Relaxed structures from a DFT study of these cases:
- an O vacancy with added H near the interface of amorphous HfO2 on amorphous InGaZnO4
- an O vacancy near the interface of amorphous HfO2 on amorphous InGaZnO4

They can include metastable forms and reference structures, such as a clean host or a free molecule. Learned potentials proposed many of the starting structures, and made any amorphous part.

A periodic cell (Ga20HHf40In20O159Zn20, charge +1), relaxed in r2SCAN:
260
Lattice="11 0 0 0 11 0 0 0 26.3517" pbc="T T T"
O 7.867 1.058 0.059
O 6.042 8.413 0.104
In 1.712 9.34 0.231
O 4.367 5.712 0.428
O 5.179 0.104 0.473
Ga 0.87 4.348 0.726
O 3.428 8.289 0.664
In 9.536 2.163 0.887
O 10.386 5.614 0.882
Zn 5.242 2.037 0.992
O 0.204 7.981 1.136
O 7.624 9.786 1.538
Zn 6.973 7.51 1.58
O 7.18 5.442 1.662
In 4.857 9.581 1.825
In 1.907 1.064 1.918
In 9.7 9.574 1.868
O 0.766 10.307 1.875
O 0.759 2.85 1.989
O 1.834 5.371 2.022
Zn 7.269 0.606 2.083
O 3.676 2.194 2.219
Ga 8.996 5.522 2.216
In 3.623 6.622 2.162
O 8.771 7.459 2.317
O 6.613 2.437 2.377
Ga 0.654 6.8 2.497
O 9.262 0.872 2.639
O 9.23 3.68 2.624
Zn 6.169 4.235 2.844
O 5.338 7.749 2.777
O 3.24 10.476 2.847
Zn 2.996 3.818 2.941
O 2.01 7.834 3.159
O 5.867 10.867 3.43
O 4.543 4.957 3.515
O 10.456 5.946 3.648
Ga 1.678 9.635 3.588
Zn 4.275 0.982 3.722
Zn 8.166 2.467 3.834
In 0.121 3.875 3.776
O 10.301 9.298 3.939
O 1.263 0.62 4.101
O 7.63 5.955 4.522
In 9.086 7.608 4.518
In 10.218 0.388 4.573
O 2.014 3.986 4.62
In 5.753 7.084 4.708
Ga 6.837 10.343 4.875
O 7.227 8.595 5.015
O 10.201 2.635 5.146
O 6.835 3.196 5.098
O 3.669 6.808 5.103
O 8.197 0.626 5.221
O 3.784 1.774 5.421
O 2.107 9.449 5.473
In 3.611 4.785 5.66
Ga 7.269 4.777 5.89
In 2.064 0.641 6.089
Zn 5.49 2.13 6.1
Ga 3.036 8.053 6.242
O 6.028 0.086 6.388
O 5.62 5.508 6.383
O 9.941 7.543 6.454
O 0.003 10.792 6.485
Zn 0.396 8.846 6.709
O 4.766 8.521 6.843
Ga 10.657 3.075 6.879
Ga 7.823 0.985 7.06
O 0.158 4.788 7.282
O 8.385 4.895 7.348
Ga 9.822 6.079 7.517
O 1.824 7.493 7.492
O 1.052 1.979 7.578
Ga 4.932 10.194 7.571
O 9.246 2.174 7.726
O 3.19 4.418 7.743
Zn 5.668 6.989 7.687
O 6.534 2.223 7.768
O 3.216 10.852 7.762
O 8.544 10.627 8.071
Zn 1.697 5.702 8.213
In 10.483 0.458 8.435
O 7.312 7.285 8.629
Zn 2.264 2.779 8.795
O 0.695 9.626 8.806
In 7.832 3.486 8.913
O 10.529 6.573 9.233
In 7.691 9.203 9.233
O 5.802 10.498 9.166
O 4.636 6.474 9.251
Ga 2.447 10.088 9.271
Ga 4.315 4.587 9.36
Zn 5.688 1.494 9.493
O 4.068 2.682 9.582
Ga 0.087 8.257 9.892
O 6.18 4.48 10.039
O 3.736 8.953 9.96
O 9.373 4.019 10.151
O 2.53 5.518 10.168
O 10.207 1.003 10.425
O 9.443 8.841 10.414
O 2.164 0.384 10.488
O 7.38 2.033 10.468
In 6.467 6.591 10.511
Ga 3.31 7.208 10.547
O 1.529 3.057 10.703
Ga 9.762 5.705 10.721
O 1.513 7.966 11.046
O 6.603 8.741 11.032
Ga 5.053 9.811 11.024
O 5.039 0.735 11.375
In 10.563 2.894 11.434
In 3.233 1.908 11.505
Zn 0.625 0.161 11.587
In 8.331 0.414 11.565
O 8.296 6.377 11.551
Ga 1.912 4.661 11.783
Zn 6.767 3.218 11.874
O 0.051 5.082 11.864
O 4.696 6.771 11.907
H 5.68 0.933 12.121
O 3.656 3.943 12.104
In 8.796 8.428 12.396
O 0.01 9.685 12.604
O 4.451 9.513 12.761
Ga 4.626 5.229 12.897
Ga 1.048 8.125 12.91
O 6.93 1.479 13.013
O 10.714 1.509 13.005
O 6.319 4.492 13.226
O 2.576 0.999 13.281
O 2.057 6.439 13.279
O 10.427 7.253 13.292
O 1.279 3.797 13.535
Zn 5.63 8.238 13.492
O 7.401 7.713 13.737
Zn 7.889 5.837 13.753
Zn 10.139 10.726 13.92
O 9.34 4.532 14.033
Hf 0.135 5.507 14.098
Zn 3.273 10.274 14.053
Hf 1.283 2.027 14.434
O 1.882 8.726 14.53
O 4.274 5.462 14.712
Hf 7.004 1.096 14.927
Hf 2.949 7.055 15.19
O 8.692 10.965 15.166
O 5.314 2.299 15.298
O 4.71 8.112 15.264
O 0.443 0.219 15.398
Hf 5.671 4.268 15.497
O 8.133 2.459 15.832
O 10.852 2.726 15.841
O 7.302 5.323 15.75
O 1.615 5.607 15.789
O 5.785 10.78 15.815
O 2.621 2.443 15.932
O 10.18 6.013 15.907
O 3.106 10.654 15.958
Hf 9.132 4.287 16.182
Hf 9.782 1.125 16.494
Hf 4.249 1.169 16.658
Hf 1.253 9.743 16.682
Hf 5.746 8.946 16.798
O 7.45 8.012 16.941
O 2.336 7.863 17.043
O 10.743 8.261 17.115
O 5.34 4.37 17.402
Hf 0.559 6.416 17.404
Hf 1.674 3.339 17.529
O 10.834 4.316 17.615
O 10.408 10.631 17.728
O 5.008 7.397 17.937
O 5.755 1.483 18.034
O 8.269 4.622 17.994
Hf 8.991 8.745 18.136
Hf 6.74 6.091 18.159
O 9.267 1.966 18.261
O 3.385 2.294 18.319
O 2.165 10.334 18.315
O 2.068 5.147 18.541
O 4.983 9.952 18.483
O 7.894 10.409 18.487
O 0.93 2.028 18.759
Hf 3.48 8.502 19.022
Hf 5.174 3.227 19.169
O 8.099 7.193 19.218
Hf 9.789 3.753 19.286
O 10.553 6.138 19.29
Hf 9.656 0.41 19.611
Hf 6.264 0.266 19.725
Hf 2.485 0.846 19.747
O 5.828 5.303 19.737
O 1.614 7.791 19.66
O 9.955 9.05 19.927
O 6.795 2.492 20.161
O 4.507 1.271 20.388
Hf 1.344 5.776 20.356
O 8.613 4.755 20.547
O 0.491 0.184 20.626
O 2.938 9.931 20.602
O 9.652 2.19 20.737
O 0.365 4.062 20.736
O 4.222 7.614 20.654
O 4.128 3.836 20.796
O 8.077 0.155 20.872
Hf 9.23 6.65 20.919
Hf 0.747 9.134 21.049
O 2.225 2.026 21.42
O 5.951 9.928 21.424
Hf 4.657 5.729 21.589
Hf 7.495 3.535 21.735
O 0.127 7.045 21.729
Hf 0.325 2.26 21.878
O 7.9 7.832 21.851
O 2.518 5.938 21.968
Hf 4.096 2.341 22.327
O 6.498 5.207 22.296
Hf 4.154 9.23 22.252
Hf 7.875 9.784 22.371
O 2.055 8.691 22.598
O 10.058 9.56 22.555
O 3.995 0.229 22.84
O 6.134 2.418 22.882
O 8.945 5.654 22.865
O 5.069 7.399 23.079
O 8.7 2.902 23.239
O 4.132 4.301 23.209
Hf 1.516 6.96 23.442
O 0.578 0.83 23.451
O 0.386 3.413 23.526
Hf 7.241 6.735 23.561
O 8.497 0.127 23.995
O 7.24 8.775 24.104
O 3.25 2.131 24.304
Hf 9.681 4.426 24.343
Hf 10.378 10.424 24.366
O 3.945 9.274 24.503
O 6.104 0.309 24.567
Hf 7.303 1.992 24.571
O 0.079 6.032 24.593
O 2.937 6.351 24.696
Hf 4.111 0.249 24.869
O 5.879 5.856 24.879
O 0.596 8.64 24.887
Hf 1.186 2.069 25.003
Hf 3.988 4.35 25.174
O 8.476 6.365 25.267
Hf 4.565 7.431 25.303
O 8.229 3.606 25.599
O 5.561 3.076 25.727
Hf 7.26 10.029 25.788
O 10.784 0.802 25.921
O 10.734 3.349 25.93
Hf 10.149 7.283 25.87
O 9.287 9.261 25.906
O 2.247 3.701 26.01
O 2.375 0.404 26.122
Zn 6.852 4.839 26.216

A periodic cell (Ga20HHf40In20O159Zn20, charge +2, net moment 1 μB), relaxed in r2SCAN:
260
Lattice="11 0 0 0 11 0 0 0 26.3517" pbc="T T T"
O 7.877 1.044 0.057
O 6.061 8.407 0.096
In 1.726 9.332 0.231
O 4.391 5.704 0.43
O 5.186 0.101 0.474
Ga 0.896 4.347 0.719
O 3.447 8.287 0.661
In 9.542 2.171 0.877
O 10.404 5.611 0.878
Zn 5.255 2.033 0.988
O 0.219 7.981 1.131
O 7.639 9.783 1.535
Zn 6.998 7.528 1.583
O 7.205 5.457 1.654
In 4.866 9.587 1.831
In 1.925 1.067 1.915
In 9.718 9.584 1.863
O 0.783 10.31 1.872
O 0.785 2.859 1.988
O 1.854 5.376 2.014
Zn 7.283 0.606 2.082
O 3.694 2.2 2.217
Ga 9.018 5.529 2.219
In 3.639 6.627 2.158
O 8.796 7.468 2.318
O 6.619 2.446 2.383
Ga 0.674 6.804 2.494
O 9.271 0.883 2.634
O 9.246 3.686 2.621
Zn 6.166 4.253 2.795
O 5.358 7.755 2.77
Zn 3.005 3.82 2.939
O 3.252 10.483 2.855
O 2.027 7.841 3.159
O 5.887 10.876 3.436
O 4.558 4.965 3.515
O 10.476 5.954 3.647
Ga 1.68 9.642 3.585
Zn 4.295 0.993 3.721
Zn 8.164 2.493 3.823
In 0.141 3.883 3.765
O 10.328 9.321 3.939
O 1.274 0.645 4.094
O 7.655 5.975 4.523
In 9.109 7.63 4.51
In 10.232 0.416 4.567
O 2.03 4.006 4.626
In 5.781 7.105 4.7
Ga 6.857 10.365 4.886
O 7.249 8.616 5.023
O 6.877 3.204 5.136
O 3.698 6.839 5.104
O 8.218 0.646 5.231
O 10.226 2.669 5.156
O 3.807 1.79 5.421
O 2.106 9.473 5.471
In 3.64 4.812 5.641
Ga 7.291 4.804 5.893
In 2.073 0.678 6.077
Zn 5.507 2.158 6.105
Ga 3.053 8.087 6.233
O 6.056 0.116 6.405
O 5.645 5.541 6.389
O 9.964 7.584 6.445
O 0.017 10.837 6.491
Zn 0.412 8.889 6.702
O 4.775 8.564 6.849
Ga 10.686 3.123 6.879
Ga 7.841 1.032 7.06
O 0.163 4.833 7.338
O 8.386 4.964 7.372
Ga 9.832 6.137 7.518
O 1.849 7.541 7.501
O 1.072 2.024 7.582
Ga 4.934 10.236 7.57
O 9.264 2.23 7.727
O 3.216 4.457 7.731
Zn 5.688 7.035 7.672
O 6.543 2.258 7.789
O 3.215 10.878 7.753
O 8.557 10.704 8.117
Zn 1.737 5.744 8.177
In 10.513 0.517 8.44
O 7.296 7.38 8.662
Zn 2.262 2.818 8.819
O 0.679 9.66 8.816
In 7.867 3.521 8.902
O 5.78 10.546 9.187
Ga 4.332 4.637 9.331
O 4.654 6.527 9.251
O 10.445 6.677 9.25
In 7.665 9.297 9.26
Ga 2.439 10.126 9.26
Zn 5.674 1.546 9.499
O 4.069 2.751 9.609
Ga 0.033 8.339 9.924
O 6.194 4.527 10.044
O 3.723 9.002 9.992
O 9.356 4.01 10.228
O 2.553 5.569 10.161
O 2.156 0.457 10.438
O 10.284 1.059 10.442
O 7.387 2.072 10.468
In 6.454 6.656 10.512
Ga 3.312 7.255 10.534
O 9.403 8.985 10.492
O 1.526 3.141 10.716
Ga 9.74 5.72 10.696
O 1.479 7.998 11.049
Ga 5.042 9.89 11.037
O 6.625 8.849 11.103
O 5.005 0.815 11.394
In 3.193 1.968 11.522
O 8.277 6.402 11.532
In 8.531 0.656 11.609
In 10.622 2.987 11.563
Zn 0.71 0.2 11.681
Zn 6.771 3.314 11.793
Ga 1.914 4.779 11.793
O 0.046 5.183 11.853
O 4.701 6.797 11.927
H 5.708 0.98 12.099
O 3.586 3.961 12.206
In 8.769 8.347 12.402
O 10.969 9.695 12.605
O 4.437 9.583 12.769
Ga 4.622 5.242 12.917
Ga 1.018 8.108 12.89
O 6.98 1.347 12.964
O 10.379 1.456 13.004
O 2.277 0.938 13.167
O 6.304 4.463 13.223
O 2.041 6.361 13.228
O 10.404 7.275 13.351
O 1.065 3.696 13.496
Zn 5.585 8.264 13.48
Zn 7.829 5.845 13.839
O 7.362 7.72 13.755
O 9.28 4.538 14.011
Zn 3.172 10.282 14.001
Zn 10.075 10.61 13.978
Hf 0.082 5.499 14.105
Hf 1.128 1.98 14.504
O 1.892 8.681 14.463
O 4.283 5.432 14.74
Hf 6.912 1.03 14.902
O 5.187 2.22 15.228
Hf 2.944 7.036 15.179
O 8.58 10.876 15.166
O 4.697 8.088 15.251
O 0.342 0.161 15.404
Hf 5.657 4.183 15.496
O 10.586 2.622 15.739
O 1.576 5.61 15.741
O 7.94 2.428 15.84
O 7.26 5.29 15.778
O 5.707 10.728 15.824
O 2.471 2.426 15.941
O 10.13 5.953 15.922
O 3.008 10.677 15.89
Hf 9.1 4.203 16.166
Hf 9.643 1.026 16.518
Hf 4.21 1.111 16.656
Hf 1.235 9.728 16.712
Hf 5.754 8.882 16.795
O 7.464 7.965 16.936
O 2.323 7.85 17.015
O 10.729 8.225 17.103
O 5.309 4.281 17.387
Hf 0.539 6.375 17.386
Hf 1.743 3.337 17.637
O 10.877 4.228 17.559
O 10.443 10.608 17.745
O 5.01 7.335 17.912
O 5.742 1.419 18.01
O 8.293 4.569 17.987
Hf 6.762 6.035 18.134
Hf 8.993 8.701 18.145
O 9.262 1.935 18.266
O 3.4 2.239 18.32
O 2.207 10.337 18.295
O 7.928 10.399 18.438
O 2.095 5.167 18.538
O 5.005 9.885 18.48
O 0.942 2.038 18.839
Hf 3.498 8.454 19.025
Hf 5.202 3.173 19.174
O 8.101 7.145 19.21
Hf 9.834 3.72 19.275
O 10.558 6.077 19.259
Hf 9.681 0.382 19.627
O 1.612 7.782 19.647
Hf 6.277 0.222 19.714
O 5.855 5.236 19.71
Hf 2.507 0.804 19.777
O 9.957 9.014 19.927
O 6.821 2.435 20.147
O 4.529 1.234 20.384
Hf 1.356 5.78 20.366
O 8.641 4.71 20.534
O 0.514 0.143 20.628
O 4.234 7.56 20.638
O 2.966 9.892 20.593
O 9.672 2.166 20.742
O 0.396 4.051 20.731
O 4.143 3.798 20.788
O 8.092 0.11 20.851
Hf 9.236 6.609 20.917
Hf 0.747 9.103 21.063
O 2.25 1.994 21.436
O 5.966 9.894 21.412
Hf 4.676 5.686 21.586
Hf 7.52 3.495 21.722
O 0.137 7.016 21.713
O 7.917 7.805 21.84
Hf 0.351 2.252 21.88
O 2.532 5.911 21.972
Hf 4.119 2.314 22.336
O 6.523 5.177 22.277
Hf 4.173 9.203 22.255
Hf 7.893 9.754 22.37
O 2.071 8.661 22.591
O 10.075 9.537 22.551
O 4.015 0.2 22.836
O 6.155 2.391 22.869
O 8.964 5.634 22.854
O 5.088 7.372 23.067
O 8.709 2.89 23.245
O 4.157 4.28 23.205
O 0.592 0.82 23.448
O 0.405 3.404 23.521
Hf 7.254 6.712 23.549
Hf 1.539 6.936 23.453
O 8.51 0.105 23.988
O 7.255 8.751 24.096
O 3.273 2.108 24.302
Hf 9.699 4.412 24.344
Hf 10.392 10.414 24.366
O 3.962 9.251 24.494
O 6.118 0.292 24.566
Hf 7.309 1.98 24.578
O 0.093 6.019 24.591
O 2.96 6.335 24.698
Hf 4.125 0.227 24.869
O 5.894 5.835 24.871
O 0.612 8.626 24.884
Hf 1.206 2.055 25.004
Hf 4.018 4.339 25.175
O 8.493 6.339 25.257
Hf 4.589 7.418 25.306
O 8.259 3.584 25.615
O 5.588 3.06 25.717
Hf 7.278 10.016 25.783
O 10.794 0.795 25.915
O 10.762 3.343 25.925
Hf 10.163 7.273 25.868
O 9.301 9.248 25.902
O 2.273 3.69 26.005
O 2.387 0.393 26.117
Zn 6.901 4.851 26.205

A periodic cell (Ga20HHf40In20O159Zn20, charge +2, net moment 1 μB), relaxed in r2SCAN:
260
Lattice="11 0 0 0 11 0 0 0 26.3517" pbc="T T T"
O 7.908 1.032 0.056
O 6.085 8.4 0.068
In 1.737 9.328 0.219
O 4.38 5.716 0.446
O 5.187 0.109 0.498
Ga 0.889 4.352 0.719
O 3.459 8.291 0.681
In 9.567 2.164 0.899
O 10.393 5.605 0.866
Zn 5.262 2.039 1.015
O 0.238 7.975 1.108
O 7.641 9.777 1.526
Zn 7.022 7.549 1.58
O 7.217 5.468 1.654
In 1.924 1.069 1.921
In 4.862 9.597 1.85
In 9.728 9.601 1.858
O 0.79 10.31 1.853
O 0.762 2.855 1.977
O 1.857 5.381 2.003
Zn 7.298 0.61 2.076
O 3.689 2.201 2.215
Ga 9.024 5.534 2.234
In 3.647 6.638 2.2
O 8.826 7.484 2.302
O 6.633 2.45 2.408
Ga 0.679 6.804 2.479
O 9.293 0.843 2.614
O 9.239 3.681 2.643
Zn 6.18 4.268 2.799
O 5.389 7.768 2.759
Zn 2.998 3.819 2.927
O 3.244 10.489 2.867
O 2.016 7.849 3.153
O 5.891 10.888 3.426
O 4.554 4.957 3.491
O 10.484 5.957 3.635
Ga 1.654 9.648 3.582
Zn 4.294 0.997 3.729
In 0.146 3.885 3.772
Zn 8.141 2.519 3.87
O 10.375 9.335 3.931
O 1.263 0.682 4.08
O 7.696 6.008 4.501
In 9.151 7.648 4.505
In 10.231 0.436 4.571
O 2.036 4.043 4.608
In 5.83 7.191 4.711
Ga 6.873 10.415 4.879
O 3.729 6.906 5.019
O 7.308 8.676 5.004
O 8.216 0.718 5.216
O 10.235 2.686 5.175
O 6.853 3.255 5.176
O 3.808 1.804 5.411
O 2.103 9.508 5.453
In 3.672 4.881 5.58
Ga 7.309 4.866 5.892
In 2.067 0.717 6.061
Zn 5.473 2.214 6.155
Ga 3.065 8.118 6.183
O 5.684 5.657 6.342
O 6.063 0.162 6.39
O 9.971 7.605 6.448
O 0.016 10.851 6.486
Zn 0.429 8.903 6.706
O 4.789 8.61 6.798
Ga 10.687 3.149 6.899
Ga 7.811 1.065 7.066
O 0.146 4.861 7.348
O 8.382 4.997 7.387
O 1.861 7.555 7.445
Ga 9.825 6.173 7.541
O 1.056 2.038 7.594
O 3.296 4.57 7.62
Ga 4.939 10.274 7.551
O 9.243 2.262 7.732
Zn 5.677 7.091 7.676
O 3.216 10.909 7.717
O 6.514 2.268 7.843
Zn 1.766 5.733 8.085
O 8.544 10.72 8.087
In 10.486 0.525 8.431
O 7.283 7.431 8.664
O 0.668 9.671 8.821
In 7.865 3.537 8.902
Zn 2.158 2.509 9.053
O 4.634 6.586 9.244
Ga 2.427 10.175 9.224
O 5.785 10.578 9.162
Ga 4.27 4.68 9.256
O 10.404 6.712 9.275
In 7.646 9.344 9.273
Zn 5.613 1.592 9.583
O 4.005 2.835 9.625
O 6.18 4.586 9.981
Ga 0.014 8.369 9.952
O 3.685 9.056 9.968
O 2.539 5.595 10.105
O 2.116 0.628 10.273
O 9.283 4.038 10.31
O 10.265 1.1 10.425
In 6.413 6.715 10.503
Ga 3.293 7.296 10.515
O 9.382 9.034 10.507
O 7.346 2.14 10.569
Ga 9.704 5.756 10.72
O 1.468 3.164 10.839
Ga 5.005 9.978 11.011
O 1.47 7.991 11.051
O 6.582 8.898 11.114
O 4.931 0.846 11.367
O 8.23 6.447 11.53
Zn 0.697 0.266 11.598
In 8.505 0.696 11.616
In 3.208 2.013 11.618
In 10.561 3.044 11.682
Zn 6.773 3.575 11.673
Ga 1.896 4.863 11.734
O 0.028 5.23 11.875
O 4.668 6.798 11.926
H 5.91 0.94 12.316
O 3.502 4.002 12.278
In 8.708 8.371 12.401
O 0.038 9.749 12.561
O 4.33 9.552 12.697
Ga 1.002 8.127 12.894
O 6.754 0.976 12.985
O 10.091 1.472 12.995
Ga 4.581 5.263 12.967
O 2.047 0.982 13.093
O 6.278 4.491 13.225
O 2.023 6.34 13.205
O 10.372 7.334 13.368
Zn 5.528 8.298 13.433
O 0.832 3.646 13.634
O 7.312 7.79 13.788
Zn 3.031 10.328 13.79
Zn 9.95 10.593 13.875
O 9.212 4.616 14.011
Zn 7.76 5.931 13.981
Hf 0.049 5.539 14.12
O 1.916 8.639 14.463
Hf 0.923 1.921 14.597
O 4.306 5.396 14.788
Hf 6.743 0.994 14.963
O 8.47 10.947 15.116
Hf 3.005 7.021 15.17
O 4.945 2.115 15.289
O 4.75 8.078 15.251
O 0.248 10.971 15.313
Hf 5.726 4.036 15.502
O 7.46 2.753 15.552
O 2.927 10.781 15.622
O 10.228 2.371 15.715
O 1.573 5.657 15.704
O 7.205 5.36 15.869
O 10.097 5.888 15.972
O 5.644 10.677 15.997
O 2.19 2.355 16.077
Hf 9.043 4.091 16.103
Hf 9.7 0.599 16.645
Hf 1.454 9.759 16.646
Hf 4.074 0.987 16.775
Hf 5.869 8.777 16.798
O 7.548 7.828 16.961
O 2.433 7.887 17.025
O 10.825 8.25 17.021
Hf 0.57 6.363 17.336
O 5.359 4.21 17.403
O 10.89 4.125 17.54
Hf 1.765 3.348 17.779
O 0.116 10.788 17.84
O 5.047 7.256 17.881
O 8.579 10.284 17.944
O 8.296 4.397 17.969
O 5.719 1.32 18.09
Hf 6.774 5.92 18.072
O 2.799 10.547 18.081
O 9.282 1.766 18.244
Hf 9.154 8.387 18.161
O 3.428 2.278 18.391
O 2.083 5.239 18.532
O 5.368 9.682 18.652
O 0.957 2.12 19.053
Hf 3.643 8.42 19.051
Hf 5.247 3.157 19.202
Hf 9.814 3.518 19.215
O 10.544 6.268 19.169
O 8.058 7.015 19.27
Hf 9.84 0.235 19.603
O 5.862 5.173 19.708
O 1.714 7.821 19.657
Hf 6.189 0.213 19.812
Hf 2.543 0.796 19.822
O 10.072 9.049 19.863
O 6.845 2.405 20.211
Hf 1.319 5.829 20.348
O 4.538 1.213 20.472
O 8.684 4.59 20.489
O 0.662 0.082 20.639
O 3.042 9.878 20.569
O 8.092 10.867 20.584
O 9.722 2.005 20.744
O 0.319 4.118 20.701
O 4.314 7.532 20.668
O 4.17 3.772 20.815
Hf 9.22 6.485 20.924
Hf 0.813 9.072 21.08
O 2.289 2.023 21.479
Hf 4.673 5.653 21.579
O 5.98 9.932 21.561
O 0.124 7.015 21.695
Hf 7.522 3.523 21.76
O 7.983 7.774 21.846
Hf 0.384 2.293 21.861
O 2.521 5.896 21.938
O 6.517 5.2 22.274
Hf 4.19 9.201 22.323
Hf 7.935 9.727 22.342
Hf 4.13 2.324 22.392
O 10.114 9.569 22.507
O 2.112 8.628 22.603
O 8.93 5.55 22.831
O 3.984 0.199 22.884
O 6.167 2.398 22.906
O 5.105 7.389 23.117
O 8.731 2.868 23.247
O 4.159 4.291 23.226
O 0.598 0.847 23.429
O 0.422 3.429 23.512
Hf 1.549 6.903 23.456
Hf 7.246 6.718 23.567
O 8.523 0.109 23.943
O 7.312 8.751 24.078
O 3.302 2.127 24.348
Hf 10.407 10.428 24.344
Hf 9.701 4.399 24.355
O 3.958 9.252 24.535
O 6.129 0.289 24.591
Hf 7.338 1.963 24.586
O 0.083 6.019 24.575
O 2.958 6.323 24.698
Hf 4.134 0.231 24.91
O 5.899 5.822 24.889
O 0.618 8.624 24.861
Hf 1.211 2.06 24.999
Hf 4.024 4.333 25.201
O 8.505 6.338 25.231
Hf 4.589 7.405 25.341
O 8.261 3.578 25.615
O 5.598 3.07 25.753
Hf 7.295 10.004 25.777
O 10.803 0.791 25.892
O 10.763 3.331 25.92
Hf 10.167 7.282 25.86
O 9.318 9.259 25.888
O 2.266 3.7 26.009
O 2.385 0.398 26.121
Zn 6.898 4.827 26.221
